Relaxed structures from a DFT study of Mg on Ge's site in GeSi3 (P-4m2)

They can include metastable forms and reference structures, such as a clean host or a free molecule. Learned potentials proposed many of the starting structures, and made any amorphous part.

A periodic cell (Ge11MgSi36), relaxed in r2SCAN:
48
Lattice="-3.8855 -7.7711 -5.4926 3.8855 -7.7711 5.4926 -7.7711 3.8855 5.4926" pbc="T T T"
Si -5.871 -5.816 -2.706
Si -1.961 -11.73 -1.416
Si -5.83 -7.777 -1.381
Si -1.913 -7.774 -1.407
Si -5.817 -3.865 -1.363
Si -1.926 -3.841 -1.388
Ge -3.857 -7.763 -0.029
Ge -7.762 -3.882 -0.014
Ge -3.86 -3.886 0.004
Si -0.011 -9.785 1.361
Si -3.873 -9.707 1.362
Si -7.778 -5.832 1.394
Si -3.891 -5.838 1.396
Si -0.014 -5.799 1.362
Si -7.772 -1.938 1.394
Si -3.886 -1.936 1.392
Si 0.001 -13.518 1.601
Si 0.001 -2.041 1.592
Si -5.792 -9.738 2.695
Si -1.942 -9.737 2.718
Si 1.899 -5.858 2.691
Si -5.839 -5.847 2.736
Si -1.945 -5.833 2.724
Si -5.83 -1.939 2.734
Si -9.676 -5.863 2.793
Si -1.978 -1.966 2.789
Si -9.665 -1.915 2.789
Si -5.744 -11.669 4.008
Si 1.875 -7.813 3.986
Si -5.842 -7.811 4.06
Si -1.964 -7.79 4.065
Si -5.824 -3.896 4.071
Si -1.969 -3.925 4.114
Si -5.802 0.016 4.066
Ge -7.788 -7.882 5.448
Ge -0.006 -7.805 5.414
Ge -3.905 -7.789 5.456
Ge -7.755 -3.899 5.482
Ge -3.903 -3.915 5.504
Ge -0.005 -3.9 5.479
Ge -3.886 -0.018 5.506
Ge -7.749 0.081 5.456
Si 0.015 -5.876 6.843
Si -3.882 -5.87 6.888
Si -3.892 -1.968 6.902
Si -5.856 -5.863 8.166
Si -1.898 -5.832 8.183
Mg -3.886 -3.89 10.943

A periodic cell (Ge11MgSi36, atomic moments summing to 0.9 μB), relaxed in r2SCAN:
48
Lattice="-3.8855 -7.7711 -5.4926 3.8855 -7.7711 5.4926 -7.7711 3.8855 5.4926" pbc="T T T"
Si -1.92 -9.737 -2.686
Si -5.851 -5.806 -2.706
Si -1.912 -5.775 -2.681
Si -1.937 -11.688 -1.38
Si -5.823 -7.771 -1.399
Si -1.914 -7.755 -1.405
Si -5.862 -3.872 -1.368
Si -1.937 -3.844 -1.355
Ge -0.001 -11.716 0.008
Ge -7.769 -7.767 -0.007
Ge -3.861 -7.75 -0.021
Mg -11.643 -3.881 0.003
Ge -7.827 -3.868 0.025
Ge -3.897 -3.877 0.017
Si -3.868 -9.694 1.365
Si -0.011 -9.744 1.374
Si -7.791 -5.832 1.405
Si -3.891 -5.829 1.405
Si -0.016 -5.803 1.373
Si -7.79 -1.919 1.41
Si -3.877 -1.934 1.404
Si 0.015 -13.515 1.563
Si 0.01 -2.023 1.555
Si -5.813 -9.685 2.683
Si -1.944 -9.73 2.738
Si -5.841 -5.831 2.742
Si -1.943 -5.825 2.742
Si -5.831 -1.933 2.736
Si -1.961 -1.97 2.791
Si -5.728 -11.657 3.918
Si 1.88 -7.785 3.917
Si -5.841 -7.78 4.077
Si -1.937 -7.781 4.069
Si -5.83 -3.883 4.075
Si -1.971 -3.909 4.117
Si -5.824 0.009 4.079
Ge 0.046 -7.796 5.439
Ge -3.881 -7.783 5.458
Ge -7.759 -3.885 5.497
Ge -3.91 -3.904 5.508
Ge -0.01 -3.891 5.493
Ge -7.756 0.058 5.5
Si -3.892 -5.859 6.876
Si 0.032 -5.858 6.855
Si -3.896 -1.941 6.876
Si -5.846 -5.875 8.184
Si -1.916 -5.86 8.173
Si -5.854 -1.914 8.188

A periodic cell (Ge11MgSi36, charge +2), relaxed in r2SCAN:
48
Lattice="-3.8855 -7.7711 -5.4926 3.8855 -7.7711 5.4926 -7.7711 3.8855 5.4926" pbc="T T T"
Mg -3.89 -7.761 -5.474
Si -1.897 -9.718 -2.652
Si -5.876 -5.815 -2.678
Si -1.894 -5.786 -2.656
Si -5.829 -7.768 -1.359
Si -1.909 -7.748 -1.355
Si -5.891 -3.866 -1.355
Si -1.927 -11.678 -1.34
Si -1.967 -3.849 -1.322
Ge -3.866 -7.743 0
Ge -7.886 -3.875 0.041
Ge -3.932 -3.88 0.038
Si -3.86 -9.696 1.376
Si 0.007 -9.74 1.41
Si -7.795 -5.838 1.419
Si -3.897 -5.827 1.428
Si -0.009 -5.781 1.407
Si -7.794 -1.916 1.413
Si -3.886 -1.942 1.424
Si 0.005 -13.488 1.642
Si 0.008 -2.061 1.645
Si -5.823 -9.677 2.666
Si -1.937 -9.739 2.739
Si -5.848 -5.829 2.749
Si -1.939 -5.813 2.747
Si -5.844 -1.936 2.739
Si -1.985 -1.956 2.817
Si 1.835 -7.783 3.845
Si -5.743 -11.667 3.875
Si -5.82 -7.782 4.075
Si -1.914 -7.782 4.056
Si -5.832 -3.882 4.08
Si -1.958 -3.912 4.137
Si -5.828 0.004 4.083
Ge -3.855 -7.801 5.439
Ge -7.741 -7.861 5.501
Ge 0.079 -7.805 5.456
Ge -7.738 -3.873 5.513
Ge -3.912 -3.902 5.497
Ge -0.008 -3.888 5.504
Ge -3.898 0.012 5.491
Ge -7.758 0.105 5.488
Si -3.876 -5.872 6.845
Si 0.039 -5.851 6.86
Si -3.89 -1.94 6.859
Si -5.8 -5.914 8.175
Si -1.924 -5.884 8.154
Si -5.821 -1.869 8.182

A periodic cell (Ge11MgSi36, charge +2, atomic moments summing to 0.8 μB), relaxed in r2SCAN:
48
Lattice="-3.8855 -7.7711 -5.4926 3.8855 -7.7711 5.4926 -7.7711 3.8855 5.4926" pbc="T T T"
Si -5.869 -5.82 -2.709
Si -1.957 -11.687 -1.378
Si -5.823 -7.773 -1.384
Si -1.933 -7.768 -1.393
Si -5.836 -3.862 -1.367
Si -1.955 -3.857 -1.38
Ge -3.87 -7.753 -0.014
Mg -11.651 -3.89 0.004
Ge -7.777 -3.881 0.037
Ge -3.884 -3.887 0.011
Si -3.872 -9.695 1.382
Si -0.01 -9.73 1.398
Si -7.774 -5.845 1.409
Si -3.889 -5.831 1.406
Si -0.011 -5.811 1.393
Si -7.768 -1.914 1.405
Si -3.891 -1.946 1.402
Si -0.003 -13.432 1.588
Si -0.005 -2.119 1.581
Si -5.822 -9.683 2.698
Si -1.944 -9.725 2.739
Si -5.832 -5.83 2.738
Si -1.943 -5.818 2.733
Si -5.829 -1.944 2.735
Si -9.684 -5.84 2.784
Si -1.983 -1.952 2.778
Si -9.672 -1.929 2.779
Si -5.672 -11.653 3.946
Si 1.801 -7.778 3.936
Si -5.818 -7.773 4.074
Si -1.944 -7.772 4.066
Si -5.827 -3.888 4.074
Si -1.96 -3.91 4.112
Si -5.805 -0.002 4.072
Ge -7.757 0.037 5.435
Ge -7.766 -7.808 5.45
Ge -3.88 -7.778 5.464
Ge 0 -7.785 5.48
Ge -7.755 -3.884 5.476
Ge -3.902 -3.893 5.488
Ge -0.015 -3.874 5.492
Ge -3.884 0 5.49
Si -3.881 -5.843 6.867
Si 0.011 -5.83 6.87
Si -3.888 -1.95 6.876
Si -5.821 -5.876 8.18
Si -1.936 -5.856 8.191
Si -5.835 -1.902 8.187

A periodic cell (Ge11MgSi36, charge -1, atomic moments summing to 0.5 μB), relaxed in r2SCAN:
48
Lattice="-3.8855 -7.7711 -5.4926 3.8855 -7.7711 5.4926 -7.7711 3.8855 5.4926" pbc="T T T"
Si -1.923 -9.744 -2.701
Si -5.855 -5.799 -2.708
Si -1.912 -5.774 -2.696
Si -1.948 -11.707 -1.409
Si -5.824 -7.768 -1.399
Si -1.916 -7.759 -1.42
Si -5.824 -3.864 -1.362
Si -1.915 -3.833 -1.379
Ge -0.02 -11.725 -0.01
Ge -7.767 -7.774 0.007
Ge -3.856 -7.751 -0.026
Ge -7.77 -3.865 -0.005
Ge -3.86 -3.875 0.009
Si -0.012 -9.756 1.357
Si -3.873 -9.693 1.364
Si -7.785 -5.82 1.396
Si -3.89 -5.826 1.4
Si -0.013 -5.8 1.36
Si -7.786 -1.926 1.401
Si -3.88 -1.927 1.397
Si 0.003 -2.012 1.55
Si 0.008 -13.518 1.564
Si -5.794 -9.717 2.702
Si -1.942 -9.726 2.73
Si 1.905 -9.731 2.695
Si -5.842 -5.834 2.743
Si -1.943 -5.829 2.736
Si 1.898 -5.845 2.706
Si -5.831 -1.927 2.736
Si -1.963 -1.969 2.789
Si -5.747 -11.652 4
Si 1.893 -7.796 3.993
Si -5.852 -7.793 4.071
Si -1.961 -7.782 4.075
Si -5.829 -3.881 4.075
Si -1.975 -3.912 4.115
Si -5.812 0.025 4.072
Ge 0.004 -7.793 5.424
Mg -7.76 -11.648 5.484
Ge -3.908 -7.773 5.469
Ge -7.767 -3.887 5.489
Ge -3.907 -3.905 5.516
Ge -0.004 -3.891 5.487
Ge -7.749 0.063 5.491
Si -3.891 -5.856 6.901
Si 0.019 -5.865 6.85
Si -3.894 -1.948 6.901
Si -1.899 -5.821 8.193

A periodic cell (Ge11MgSi36, charge +1, atomic moments summing to 0.4 μB), relaxed in r2SCAN:
48
Lattice="-3.8855 -7.7711 -5.4926 3.8855 -7.7711 5.4926 -7.7711 3.8855 5.4926" pbc="T T T"
Si -1.908 -9.744 -2.689
Si -5.874 -5.82 -2.704
Si -1.949 -11.715 -1.394
Si -5.834 -7.779 -1.386
Si -1.917 -7.769 -1.398
Si -5.871 -3.871 -1.367
Si -1.958 -3.851 -1.368
Ge -3.867 -7.76 -0.03
Ge -7.841 -3.885 0.002
Ge -3.908 -3.892 0.008
Si -0.01 -9.778 1.364
Si -3.869 -9.709 1.352
Si -7.795 -5.843 1.393
Si -3.898 -5.842 1.398
Si -0.021 -5.8 1.364
Si -7.788 -1.93 1.387
Si -3.886 -1.948 1.396
Si 0.002 -13.507 1.611
Si 0.001 -2.054 1.6
Si -5.814 -9.707 2.655
Si -1.944 -9.748 2.714
Si -5.849 -5.845 2.724
Si -1.946 -5.832 2.721
Si -5.841 -1.941 2.718
Si -1.983 -1.972 2.791
Si -9.666 -1.914 2.8
Si -5.761 -11.671 3.915
Si 1.86 -7.799 3.891
Si -5.832 -7.803 4.049
Si -1.932 -7.795 4.045
Si -5.834 -3.895 4.055
Si -1.97 -3.93 4.111
Si -5.824 0.005 4.059
Ge -3.878 -7.801 5.427
Ge 0.04 -7.812 5.426
Ge -7.767 -7.883 5.453
Mg 3.872 -7.778 5.481
Ge -7.752 -3.898 5.479
Ge -3.916 -3.914 5.481
Ge -0.011 -3.9 5.475
Ge -3.899 -0.007 5.479
Ge -7.763 0.082 5.456
Si -3.886 -5.877 6.847
Si 0.027 -5.867 6.839
Si -3.898 -1.958 6.857
Si -5.839 -5.903 8.148
Si -1.918 -5.867 8.148
Si -5.854 -1.921 8.158

A periodic cell (Ge11MgSi36, charge +1, atomic moments summing to 1.3 μB), relaxed in r2SCAN:
48
Lattice="-3.8855 -7.7711 -5.4926 3.8855 -7.7711 5.4926 -7.7711 3.8855 5.4926" pbc="T T T"
Mg -3.877 -7.784 -5.476
Si -1.923 -9.744 -2.717
Si -5.855 -5.828 -2.719
Si -1.945 -11.692 -1.385
Si -5.819 -7.786 -1.407
Si -1.931 -7.78 -1.411
Si -5.84 -3.883 -1.379
Si -1.943 -3.873 -1.381
Ge -3.869 -7.768 -0.02
Ge -7.78 -3.89 0.037
Ge -3.884 -3.899 0.007
Si -3.87 -9.709 1.373
Si -0.012 -9.732 1.382
Si -7.776 -5.857 1.402
Si -3.885 -5.844 1.397
Si -0.011 -5.835 1.376
Si -3.885 -1.959 1.396
Si -7.775 -1.93 1.405
Si 0.004 -13.466 1.541
Si -0.001 -2.103 1.534
Si -5.82 -9.695 2.699
Si -1.943 -9.737 2.74
Si -5.83 -5.844 2.736
Si -1.939 -5.836 2.734
Si -5.827 -1.955 2.733
Si -1.969 -1.974 2.771
Si -9.685 -1.931 2.779
Si -5.676 -11.666 3.938
Si 1.809 -7.79 3.93
Si -5.826 -7.784 4.074
Si -1.946 -7.787 4.063
Si -5.828 -3.9 4.068
Si -1.965 -3.918 4.102
Si -5.812 -0.015 4.071
Ge -7.769 -7.796 5.473
Ge -3.882 -7.79 5.468
Ge 0.004 -7.797 5.479
Ge -7.761 -3.898 5.476
Ge -3.903 -3.911 5.492
Ge -0.014 -3.891 5.487
Ge -7.756 0.002 5.462
Ge -3.879 -0.013 5.481
Si -3.888 -5.857 6.871
Si 0.017 -5.844 6.864
Si -3.888 -1.959 6.87
Si -5.832 -5.887 8.188
Si -1.933 -5.87 8.191
Si -5.837 -1.918 8.19

A periodic cell (Ge11MgSi36, charge -2), relaxed in r2SCAN:
48
Lattice="-3.8855 -7.7711 -5.4926 3.8855 -7.7711 5.4926 -7.7711 3.8855 5.4926" pbc="T T T"
Si -1.956 -9.74 -2.732
Si -5.826 -5.777 -2.736
Si -1.945 -5.751 -2.717
Si -1.933 -7.747 -1.452
Si -1.938 -11.678 -1.414
Si -5.824 -7.753 -1.433
Si -5.831 -3.856 -1.382
Si -1.911 -3.831 -1.389
Ge -0.03 -11.69 0.017
Ge -0.016 -7.776 -0.02
Ge -3.864 -7.748 -0.037
Mg -11.648 -3.891 -0.001
Ge -7.776 -3.861 -0.018
Ge -3.866 -3.864 -0.004
Ge 0.01 -3.874 0.02
Si -0.021 -9.734 1.343
Si -0.016 -5.827 1.349
Si -3.885 -9.687 1.355
Si -7.797 -5.819 1.38
Si -3.895 -5.818 1.385
Si -7.801 -1.926 1.394
Si -3.882 -1.92 1.388
Si 0.013 -13.545 1.482
Si -0.007 -2.02 1.476
Si -5.803 -9.703 2.704
Si -1.951 -9.704 2.724
Si 1.893 -9.708 2.701
Si -5.85 -5.823 2.733
Si -1.951 -5.818 2.732
Si 1.894 -5.834 2.71
Si -5.838 -1.916 2.727
Si -1.946 -1.961 2.76
Si -5.758 -11.639 3.99
Si 1.896 -7.779 3.987
Si -5.868 -7.774 4.074
Si -1.969 -7.766 4.072
Si -5.837 -3.871 4.068
Si -1.983 -3.886 4.098
Si -5.831 0.032 4.067
Ge 0.004 -7.779 5.421
Ge -3.916 -7.764 5.471
Ge -3.91 -3.899 5.509
Ge -0.009 -3.888 5.475
Ge -3.882 0 5.475
Si 0.021 -5.855 6.85
Si -3.902 -5.842 6.899
Si -3.901 -1.937 6.89
Si -1.903 -5.807 8.191

A periodic cell (Ge23MgSi72, atomic moments summing to 0.9 μB), relaxed in r2SCAN:
96
Lattice="7.7711 0 -10.9852 3.8855 11.6566 -5.4926 7.7711 3.8855 10.9852" pbc="T T T"
Si 9.71 5.827 -13.728
Si 9.708 7.759 -12.379
Si 9.715 11.68 -12.383
Si 13.589 11.669 -12.395
Ge 7.774 3.898 -10.953
Ge 11.653 7.774 -10.984
Ge 11.655 11.659 -10.983
Si 7.777 5.847 -9.582
Si 11.657 5.83 -9.579
Si 7.788 9.713 -9.612
Si 11.656 9.721 -9.579
Si 15.529 13.581 -9.611
Si 7.775 1.996 -9.499
Si 5.837 1.986 -8.207
Si 9.708 1.986 -8.205
Si 5.832 5.828 -8.242
Si 9.716 5.831 -8.236
Si 9.706 9.716 -8.242
Si 13.6 9.71 -8.241
Si 13.606 13.594 -8.238
Si 5.94 11.636 -7.029
Si 5.813 3.907 -6.868
Si 9.739 3.906 -6.861
Si 5.834 7.77 -6.897
Si 9.707 7.778 -6.897
Si 13.602 7.772 -6.897
Si 9.72 11.659 -6.89
Si 13.606 11.653 -6.893
Ge 3.886 0.007 -5.494
Ge 3.885 3.898 -5.483
Ge 7.774 3.892 -5.487
Ge 11.673 3.899 -5.471
Ge 7.77 7.771 -5.492
Ge 11.653 7.776 -5.507
Mg 3.885 11.648 -5.486
Ge 7.765 11.66 -5.489
Ge 11.664 11.658 -5.493
Ge 15.549 11.656 -5.496
Si 7.772 1.949 -4.082
Si 3.894 1.952 -4.098
Si 3.878 5.81 -4.07
Si 7.772 5.834 -4.081
Si 11.659 5.851 -4.092
Si 7.768 9.715 -4.089
Si 11.659 9.715 -4.095
Si 15.546 9.715 -4.093
Si 11.654 13.604 -4.09
Si 15.544 13.602 -4.093
Si 3.883 9.546 -3.973
Si 13.603 5.845 -2.763
Si 9.715 9.708 -2.753
Si 13.605 9.698 -2.754
Si 13.601 13.596 -2.754
Si 5.825 1.945 -2.742
Si 5.828 5.833 -2.739
Si 9.722 5.83 -2.741
Si 5.842 9.705 -2.722
Si 17.462 13.603 -2.72
Si 13.492 3.857 -1.541
Si 1.93 3.881 -1.388
Si 5.821 3.889 -1.394
Si 9.712 3.886 -1.4
Si 5.843 7.764 -1.373
Si 9.721 7.774 -1.394
Si 13.62 7.768 -1.387
Si 13.607 11.649 -1.415
Si 9.711 11.652 -1.41
Ge 3.877 3.885 0
Ge 7.768 3.886 -0.002
Ge 11.667 3.891 0.001
Ge 7.788 7.765 0.016
Ge 11.669 7.768 -0.002
Ge 7.757 11.643 -0.025
Ge 11.662 11.653 -0.018
Ge 15.544 11.661 -0.007
Si 3.865 1.949 1.414
Si 7.784 5.825 1.413
Si 11.683 5.837 1.41
Si 7.773 9.721 1.403
Si 11.663 9.719 1.397
Si 11.659 13.596 1.383
Si 5.822 1.94 2.739
Si 5.832 5.826 2.742
Si 9.733 5.825 2.744
Si 9.719 9.709 2.737
Si 9.694 13.558 2.695
Si 13.62 13.571 2.7
Si 5.827 3.886 4.09
Si 9.724 3.886 4.085
Si 9.723 7.775 4.09
Si 9.713 11.648 4.086
Ge 7.778 3.882 5.478
Ge 7.776 7.77 5.482
Ge 11.654 11.618 5.482
Si 7.775 5.831 6.881
Si 9.721 5.847 8.214

A periodic cell (Ge23MgSi72, charge +1, atomic moments summing to 0.4 μB), relaxed in r2SCAN:
96
Lattice="7.7711 0 -10.9852 3.8855 11.6566 -5.4926 7.7711 3.8855 10.9852" pbc="T T T"
Si 9.737 7.764 -12.393
Si 9.725 11.681 -12.384
Si 13.592 11.671 -12.395
Ge 7.765 3.898 -10.963
Ge 11.664 7.779 -10.983
Ge 11.658 11.659 -10.98
Si 7.783 5.837 -9.588
Si 11.658 5.83 -9.578
Si 7.811 9.7 -9.619
Si 11.668 9.719 -9.578
Si 15.529 13.585 -9.607
Si 7.752 1.99 -9.513
Si 5.824 1.99 -8.204
Si 9.699 1.977 -8.22
Si 5.833 5.822 -8.242
Si 9.715 5.829 -8.235
Si 9.718 9.716 -8.239
Si 13.607 9.71 -8.236
Si 13.606 13.594 -8.235
Si 5.976 11.593 -7.016
Si 5.815 3.899 -6.86
Si 9.733 3.898 -6.87
Si 5.853 7.755 -6.9
Si 9.717 7.774 -6.9
Si 13.603 7.771 -6.896
Si 9.739 11.652 -6.887
Si 13.606 11.654 -6.893
Ge 3.888 0.002 -5.491
Ge 3.872 3.892 -5.472
Ge 7.775 3.887 -5.484
Ge 11.672 3.896 -5.475
Ge 7.781 7.766 -5.49
Ge 11.656 7.783 -5.505
Ge 7.785 11.658 -5.479
Ge 11.673 11.656 -5.481
Ge 15.547 11.652 -5.49
Si 3.89 1.93 -4.078
Si 7.773 1.945 -4.082
Si 3.885 5.798 -4.062
Si 7.778 5.827 -4.082
Si 11.647 5.851 -4.099
Si 7.791 9.705 -4.087
Si 11.666 9.713 -4.087
Si 15.542 9.71 -4.087
Si 11.656 13.603 -4.085
Si 15.54 13.597 -4.094
Si 3.915 9.518 -3.984
Si 13.594 5.862 -2.767
Si 5.825 1.941 -2.733
Si 5.835 5.832 -2.74
Si 9.72 5.831 -2.739
Si 5.857 9.712 -2.725
Si 9.725 9.711 -2.744
Si 13.603 9.711 -2.744
Si 17.481 9.715 -2.744
Si 13.6 13.603 -2.747
Si 17.475 13.628 -2.747
Si 13.421 3.873 -1.558
Si 1.937 3.877 -1.382
Si 5.824 3.885 -1.393
Si 9.697 3.887 -1.402
Si 5.85 7.756 -1.376
Si 9.722 7.773 -1.397
Si 13.607 7.778 -1.386
Si 9.714 11.657 -1.408
Si 13.604 11.658 -1.408
Ge 3.882 3.889 0.003
Ge 7.764 3.887 0.007
Ge 11.64 3.895 0.015
Mg 15.522 3.882 -0.028
Ge 7.793 7.768 0.016
Ge 11.659 7.775 0.002
Ge 7.763 11.643 -0.021
Ge 11.659 11.652 -0.009
Ge 15.553 11.66 -0.021
Si 3.869 1.948 1.413
Si 7.776 5.826 1.414
Si 11.669 5.844 1.414
Si 7.777 9.719 1.404
Si 11.661 9.72 1.404
Si 11.667 13.598 1.385
Si 5.822 1.942 2.742
Si 5.831 5.828 2.746
Si 9.723 5.828 2.749
Si 9.717 9.709 2.745
Si 9.709 13.558 2.704
Si 13.633 13.555 2.693
Si 5.828 3.886 4.089
Si 9.722 3.89 4.089
Si 9.716 7.771 4.093
Si 9.71 11.645 4.091
Ge 7.775 3.883 5.483
Ge 7.772 7.77 5.491
Ge 11.665 11.611 5.47
Si 7.77 5.825 6.887
Si 9.695 5.834 8.242

A periodic cell (Ge23MgSi72, charge -2), relaxed in r2SCAN:
96
Lattice="7.7711 0 -10.9852 3.8855 11.6566 -5.4926 7.7711 3.8855 10.9852" pbc="T T T"
Si 9.726 9.679 -13.711
Si 9.696 7.758 -12.373
Si 13.577 11.646 -12.415
Si 9.715 11.656 -12.403
Ge 7.774 7.766 -10.98
Ge 11.661 7.766 -10.988
Ge 11.65 11.654 -10.986
Ge 7.769 3.901 -10.946
Si 7.761 5.848 -9.579
Si 11.65 5.827 -9.576
Si 7.775 9.704 -9.609
Si 11.656 9.709 -9.581
Si 15.538 13.57 -9.605
Si 7.773 2.012 -9.509
Si 5.863 9.725 -8.257
Si 5.841 1.979 -8.215
Si 9.705 1.976 -8.214
Si 5.832 5.84 -8.222
Si 9.706 5.827 -8.23
Si 9.706 9.731 -8.248
Si 13.604 9.715 -8.239
Si 5.901 11.655 -6.957
Si 5.81 3.903 -6.879
Si 9.747 3.893 -6.865
Si 5.817 7.79 -6.89
Si 9.7 7.787 -6.914
Si 13.594 7.771 -6.896
Si 9.745 11.659 -6.876
Si 13.628 11.661 -6.896
Ge 3.901 0.004 -5.489
Ge 3.889 3.891 -5.486
Ge 7.774 3.889 -5.494
Ge 11.672 3.904 -5.455
Ge 3.886 7.753 -5.459
Ge 7.766 7.773 -5.492
Ge 11.633 7.786 -5.513
Ge 7.789 11.655 -5.513
Ge 11.692 11.658 -5.491
Ge 15.564 11.656 -5.486
Si 7.77 1.943 -4.087
Si 3.888 1.958 -4.107
Si 3.877 5.808 -4.086
Si 7.765 5.828 -4.084
Si 11.661 5.869 -4.091
Si 7.757 9.718 -4.087
Si 11.657 9.713 -4.087
Si 15.543 9.709 -4.082
Si 11.657 13.599 -4.084
Si 15.558 13.606 -4.088
Si 3.883 9.64 -4.024
Si 1.974 1.929 -2.759
Si 13.577 5.828 -2.753
Si 5.824 1.937 -2.746
Si 9.718 1.949 -2.75
Si 1.944 5.82 -2.732
Si 5.821 5.83 -2.736
Si 9.712 5.827 -2.745
Si 5.813 9.674 -2.732
Si 9.706 9.712 -2.748
Si 13.597 9.706 -2.736
Si 13.608 13.601 -2.749
Si 13.519 3.884 -1.472
Si 1.922 3.87 -1.4
Si 5.804 3.881 -1.402
Si 9.686 3.886 -1.388
Si 5.86 7.764 -1.375
Si 9.717 7.768 -1.397
Si 13.614 7.761 -1.392
Si 9.704 11.656 -1.405
Si 13.6 11.657 -1.4
Ge 3.864 3.881 0.004
Ge 7.741 3.883 0
Ge 11.638 3.886 -0.02
Mg 15.538 3.886 0.001
Ge 7.789 7.752 0.032
Ge 11.663 7.77 0.005
Ge 7.738 11.641 -0.028
Ge 11.651 11.66 0.001
Si 3.87 1.934 1.405
Si 7.782 5.812 1.426
Si 11.674 5.82 1.407
Si 7.777 9.715 1.405
Si 11.663 9.715 1.409
Si 11.66 13.598 1.415
Si 5.818 1.945 2.744
Si 9.683 13.607 2.724
Si 5.826 5.822 2.753
Si 9.732 5.821 2.754
Si 9.718 9.724 2.755
Si 5.83 3.882 4.103
Si 9.726 3.882 4.099
Si 9.716 7.772 4.092
Si 9.733 11.672 4.091
Ge 7.778 3.884 5.5
Ge 7.769 7.765 5.495
Si 7.774 5.826 6.91

A periodic cell (Ge23MgSi72, charge -1, atomic moments summing to 0.5 μB), relaxed in r2SCAN:
96
Lattice="7.7711 0 -10.9852 3.8855 11.6566 -5.4926 7.7711 3.8855 10.9852" pbc="T T T"
Si 9.701 9.699 -13.705
Si 9.704 7.753 -12.379
Si 13.595 11.649 -12.398
Si 9.709 11.661 -12.383
Ge 7.767 3.872 -10.97
Ge 11.657 7.769 -10.984
Ge 11.657 11.657 -10.988
Si 7.766 5.828 -9.585
Si 11.655 5.823 -9.582
Si 7.777 9.701 -9.606
Si 11.658 9.714 -9.583
Si 15.532 13.579 -9.607
Si 7.772 2.02 -9.46
Si 5.858 9.719 -8.266
Si 5.816 1.969 -8.205
Si 9.727 1.97 -8.203
Si 5.829 5.833 -8.239
Si 9.71 5.827 -8.24
Si 9.71 9.722 -8.248
Si 13.606 9.716 -8.241
Si 5.92 11.644 -6.959
Si 5.816 3.907 -6.881
Si 9.741 3.901 -6.867
Si 5.832 7.785 -6.907
Si 9.702 7.781 -6.913
Si 13.602 7.774 -6.896
Si 9.75 11.658 -6.89
Si 13.623 11.66 -6.898
Ge 3.885 0.001 -5.489
Ge 3.89 3.899 -5.491
Ge 7.774 3.886 -5.494
Ge 11.673 3.902 -5.469
Ge 3.891 7.782 -5.498
Ge 7.768 7.774 -5.495
Ge 11.641 7.787 -5.518
Ge 7.803 11.656 -5.516
Ge 11.689 11.661 -5.494
Ge 15.56 11.661 -5.492
Si 7.771 1.942 -4.088
Si 3.892 1.96 -4.106
Si 3.88 5.836 -4.091
Si 7.772 5.83 -4.09
Si 11.651 5.865 -4.104
Si 7.771 9.72 -4.095
Si 11.661 9.715 -4.095
Si 15.544 9.713 -4.091
Si 11.658 13.6 -4.088
Si 15.548 13.609 -4.097
Si 3.893 9.613 -3.971
Si 1.968 1.929 -2.763
Si 13.569 5.829 -2.767
Si 9.714 9.715 -2.752
Si 5.826 1.944 -2.747
Si 9.715 1.948 -2.748
Si 1.943 5.82 -2.744
Si 5.826 5.835 -2.747
Si 9.713 5.833 -2.746
Si 5.844 9.685 -2.72
Si 13.601 9.705 -2.744
Si 13.607 13.602 -2.749
Si 13.512 3.889 -1.477
Si 1.932 3.866 -1.404
Si 5.805 3.887 -1.405
Si 9.681 3.889 -1.397
Si 5.853 7.756 -1.372
Si 9.719 7.774 -1.4
Si 13.603 7.758 -1.402
Si 9.713 11.655 -1.406
Si 13.599 11.653 -1.408
Ge 3.869 3.879 0
Ge 7.741 3.884 -0.004
Ge 11.629 3.888 -0.027
Mg 15.533 3.892 -0.017
Ge 7.79 7.758 0.025
Ge 11.662 7.767 0.003
Ge 7.757 11.646 -0.019
Ge 15.544 11.642 -0.005
Ge 11.657 11.666 0.003
Si 3.88 1.932 1.402
Si 7.777 5.814 1.416
Si 11.662 5.818 1.402
Si 7.779 9.715 1.403
Si 11.657 9.715 1.4
Si 11.654 13.605 1.412
Si 5.824 1.943 2.744
Si 5.828 5.83 2.749
Si 9.679 13.612 2.718
Si 9.723 5.828 2.751
Si 9.718 9.725 2.751
Si 5.831 3.886 4.092
Si 9.719 3.886 4.091
Si 9.717 7.776 4.09
Si 9.722 11.677 4.081
Ge 7.775 3.886 5.494
Ge 7.774 7.764 5.498
Si 7.77 5.821 6.907

A periodic cell (Ge11MgSi36, charge +1, net moment 1 μB), relaxed in HSE06:
48
Lattice="-3.8855 -7.7711 -5.4926 3.8855 -7.7711 5.4926 -7.7711 3.8855 5.4926" pbc="T T T"
Si -5.874 -5.826 -2.704
Si -1.952 -11.719 -1.398
Si -5.838 -7.782 -1.382
Si -1.929 -7.773 -1.391
Si -5.862 -3.871 -1.375
Si -1.964 -3.848 -1.377
Ge -3.876 -7.763 -0.021
Ge -7.826 -3.888 0.003
Ge -3.907 -3.891 0.009
Si -3.874 -9.715 1.35
Si -0.012 -9.774 1.371
Si -7.791 -5.846 1.386
Si -3.9 -5.841 1.395
Si -0.019 -5.804 1.373
Si -7.784 -1.93 1.379
Si -3.891 -1.945 1.39
Si 0.006 -13.491 1.617
Si 0.001 -2.068 1.61
Si -5.819 -9.705 2.656
Si -1.95 -9.742 2.715
Si -5.85 -5.841 2.726
Si -1.951 -5.833 2.723
Si -5.843 -1.948 2.721
Si -9.672 -5.857 2.803
Si -1.99 -1.969 2.79
Si -9.66 -1.92 2.8
Si -5.74 -11.672 3.906
Si 1.858 -7.799 3.899
Si -5.828 -7.803 4.048
Si -1.932 -7.794 4.051
Si -5.834 -3.897 4.063
Si -1.96 -3.929 4.109
Si -5.829 0.002 4.058
Ge -7.768 -7.873 5.445
Ge -3.879 -7.795 5.431
Ge 0.035 -7.802 5.436
Ge -7.771 0.076 5.45
Ge -7.759 -3.897 5.476
Ge -3.908 -3.912 5.475
Ge -0.007 -3.905 5.477
Ge -3.905 -0.007 5.476
Si -3.887 -5.871 6.84
Si 0.024 -5.863 6.843
Si -3.896 -1.959 6.847
Si -5.836 -5.89 8.15
Si -1.925 -5.872 8.149
Si -5.847 -1.928 8.159
Mg -3.89 -3.892 10.968
